Relaxed crystal structures

Nb2FeB2 (P4/mbm), no spin, relaxed in r2SCAN:
{"group": "P4/mbm", "cell": {"a": 5.718, "c": 3.4}, "sites": [["Fe", "2a", 0, 0, 0], ["Nb", "4h", 0.1798, 0.6798, 0.5], ["B", "4g", 0.3851, 0.8851, 0]]}

NbOsB (P-62m), relaxed in r2SCAN:
{"group": "P-62m", "cell": {"a": 9.076, "c": 3.101}, "sites": [["Nb", "3g", 0.8117, 0, 0.5], ["Nb", "3g", 0.4111, 0, 0.5], ["Os", "6j", 0.4702, 0.2815, 0], ["B", "1a", 0, 0, 0], ["B", "3f", 0.2084, 0, 0], ["B", "2d", "1/3", "2/3", 0.5]]}

NbReB (Pmma), relaxed in r2SCAN:
{"group": "Pmma", "cell": {"a": 11.039, "b": 3.162, "c": 6.461}, "sites": [["Nb", "2f", 0.25, 0.5, 0.1488], ["Nb", "4j", 0.9539, 0.5, 0.2249], ["Re", "2e", 0.25, 0, 0.8041], ["Re", "4i", 0.1216, 0, 0.4266], ["B", "4i", 0.0881, 0, 0.0556], ["B", "2f", 0.25, 0.5, 0.5508]]}

NbOsB (Pmma), relaxed in r2SCAN:
{"group": "Pmma", "cell": {"a": 11.046, "b": 3.104, "c": 6.456}, "sites": [["Nb", "2f", 0.25, 0.5, 0.1456], ["Nb", "4j", 0.9567, 0.5, 0.2189], ["Os", "2e", 0.25, 0, 0.7993], ["Os", "4i", 0.124, 0, 0.4294], ["B", "4i", 0.0832, 0, 0.0512], ["B", "2f", 0.25, 0.5, 0.5486]]}

NbReB (P-62m), relaxed in r2SCAN:
{"group": "P-62m", "cell": {"a": 9.084, "c": 3.159}, "sites": [["Nb", "3g", 0.8082, 0, 0.5], ["Nb", "3g", 0.4204, 0, 0.5], ["Re", "6j", 0.4661, 0.2751, 0], ["B", "1a", 0, 0, 0], ["B", "3f", 0.2112, 0, 0], ["B", "2d", "1/3", "2/3", 0.5]]}

Nb4Os2B3 (Pmma), relaxed in r2SCAN:
{"group": "Pmma", "cell": {"a": 11.069, "b": 3.169, "c": 6.548}, "sites": [["Nb", "2f", 0.25, 0.5, 0.1498], ["Nb", "4j", 0.9551, 0.5, 0.224], ["Nb", "2e", 0.25, 0, 0.8001], ["Os", "4i", 0.1213, 0, 0.4255], ["B", "4i", 0.0842, 0, 0.0495], ["B", "2f", 0.25, 0.5, 0.5367]]}
